Relaxed surfaces of Sc2Ti2N3 (C2/m)

Miller indices refer to the conventional cell with roughly a = 10.6 Å, b = 3.1 Å, c = 5.3 Å, beta = 105.1°. A slab's termination, or an adsorbate's site, needn't be the most stable one. Unless it was free, the lattice is the bulk crystal's, which may come from another functional.

A (31-1) slab (12 N, 8 Sc and 8 Ti atoms), relaxed in r2SCAN:
28
Lattice="6.1357 0 0 2.5619 6.0802 0 0 0 21.9984" pbc="T T F"
N 0.016 0.004 7.6
Ti 1.188 1.667 7.611
N 2.725 3.012 7.639
N 5.913 3.06 7.582
Sc 4.405 1.465 7.688
Sc 4.261 4.591 7.683
Ti 7.454 4.457 7.852
Ti 5.82 3.074 9.72
N 4.525 1.477 9.849
Sc 0.141 0.031 9.892
Sc 2.817 2.923 9.91
N 4.312 4.532 9.862
N 7.33 4.496 9.875
Ti 5.833 5.923 10.016
Ti 4.217 4.586 11.982
Sc 4.671 1.506 12.089
N 2.963 2.952 12.149
Sc 7.347 4.398 12.106
N 2.72 6.013 12.123
N 5.738 5.977 12.137
Ti 1.667 1.355 12.278
Ti 2.596 6.053 14.146
Sc 3.083 2.964 14.31
Sc 5.788 5.918 14.315
N 1.575 1.369 14.416
N 4.763 1.417 14.359
Ti 6.3 2.762 14.387
N 7.472 4.425 14.398

A (31-1) slab with H added as an adsorbate (1 H, 12 N, 8 Sc and 8 Ti atoms), relaxed in r2SCAN with the first 14 atoms held:
29
Lattice="6.1357 0 0 2.5619 6.0802 0 0 0 21.9984" pbc="T T F"
N 5.913 3.06 6.332
N 0.016 0.004 6.35
Sc 4.405 1.465 6.438
Ti 1.188 1.667 6.361
N 2.725 3.012 6.389
Sc 4.261 4.591 6.433
Ti 7.454 4.457 6.602
Ti 5.82 3.074 8.47
Sc 0.141 0.031 8.642
N 4.525 1.477 8.599
N 4.312 4.532 8.612
N 7.33 4.496 8.625
Sc 2.817 2.923 8.66
Ti 5.833 5.923 8.766
Ti 4.219 4.582 10.705
Sc 4.671 1.504 10.841
N 2.965 2.945 10.909
Sc 7.347 4.383 10.866
N 2.718 6.02 10.866
N 5.739 5.961 10.9
Ti 1.691 1.345 11.044
Ti 2.58 6.063 12.882
N 4.773 1.389 13.089
Sc 3.143 2.96 13.094
Sc 5.771 5.84 13.09
N 1.583 1.343 13.168
Ti 6.284 2.784 13.189
N 7.532 4.426 13.152
H 4.905 3.995 14.011

A (31-1) slab with H added as an adsorbate (1 H, 12 N, 8 Sc and 8 Ti atoms), relaxed in r2SCAN with the first 14 atoms held:
29
Lattice="6.1357 0 0 2.5619 6.0802 0 0 0 21.9984" pbc="T T F"
N 5.913 3.06 6.332
N 0.016 0.004 6.35
Sc 4.405 1.465 6.438
Ti 1.188 1.667 6.361
N 2.725 3.012 6.389
Sc 4.261 4.591 6.433
Ti 7.454 4.457 6.602
Ti 5.82 3.074 8.47
Sc 0.141 0.031 8.642
N 4.525 1.477 8.599
N 4.312 4.532 8.612
N 7.33 4.496 8.625
Sc 2.817 2.923 8.66
Ti 5.833 5.923 8.766
Ti 4.222 4.579 10.716
Sc 4.678 1.506 10.837
Sc 7.343 4.394 10.849
N 2.967 2.948 10.893
N 2.721 6.01 10.869
N 5.74 5.974 10.891
Ti 1.674 1.354 11.026
H 4.11 4.709 12.84
Ti 2.601 6.039 12.892
N 4.765 1.428 13.122
Ti 6.325 2.729 13.149
Sc 3.078 2.948 13.051
Sc 5.814 5.936 13.062
N 1.583 1.352 13.178
N 7.458 4.409 13.157

A (31-1) slab with OH added as an adsorbate (1 H, 12 N, 1 O, 8 Sc and 8 Ti atoms), relaxed in r2SCAN with the first 14 atoms held:
30
Lattice="6.1357 0 0 2.5619 6.0802 0 0 0 21.9984" pbc="T T F"
N 5.913 3.06 6.332
N 0.016 0.004 6.35
Sc 4.405 1.465 6.438
Ti 1.188 1.667 6.361
N 2.725 3.012 6.389
Sc 4.261 4.591 6.433
Ti 7.454 4.457 6.602
Ti 5.82 3.074 8.47
Sc 0.141 0.031 8.642
N 4.525 1.477 8.599
N 4.312 4.532 8.612
N 7.33 4.496 8.625
Sc 2.817 2.923 8.66
Ti 5.833 5.923 8.766
Ti 4.207 4.591 10.706
Sc 4.678 1.507 10.845
N 2.961 2.946 10.909
Sc 7.336 4.378 10.868
N 2.712 6.018 10.867
N 5.742 5.971 10.897
Ti 1.697 1.347 11.047
Ti 2.584 6.064 12.881
N 4.773 1.375 13.09
Sc 3.159 2.986 13.103
N 7.539 4.425 13.15
Sc 5.754 5.826 13.096
N 1.577 1.364 13.18
Ti 6.287 2.784 13.213
O 4.791 4.093 14.277
H 4.855 4.032 15.237

A (31-1) slab with OH added as an adsorbate (1 H, 12 N, 1 O, 8 Sc and 8 Ti atoms), relaxed in r2SCAN with the first 14 atoms held:
30
Lattice="6.1357 0 0 2.5619 6.0802 0 0 0 21.9984" pbc="T T F"
N 5.913 3.06 6.332
N 0.016 0.004 6.35
Sc 4.405 1.465 6.438
Ti 1.188 1.667 6.361
N 2.725 3.012 6.389
Sc 4.261 4.591 6.433
Ti 7.454 4.457 6.602
Ti 5.82 3.074 8.47
Sc 0.141 0.031 8.642
N 4.525 1.477 8.599
N 4.312 4.532 8.612
N 7.33 4.496 8.625
Sc 2.817 2.923 8.66
Ti 5.833 5.923 8.766
Ti 4.202 4.591 10.687
Sc 4.692 1.498 10.863
N 2.964 2.943 10.898
Sc 7.331 4.385 10.863
N 2.721 6.003 10.884
N 5.748 5.968 10.898
Ti 1.69 1.352 11.041
Ti 2.644 5.99 12.937
N 4.79 1.385 13.137
Sc 3.136 3.018 13.082
N 7.45 4.398 13.145
Sc 5.764 5.882 13.083
N 1.607 1.389 13.154
Ti 6.337 2.717 13.173
O 4.13 4.693 14.179
H 3.989 4.814 15.126
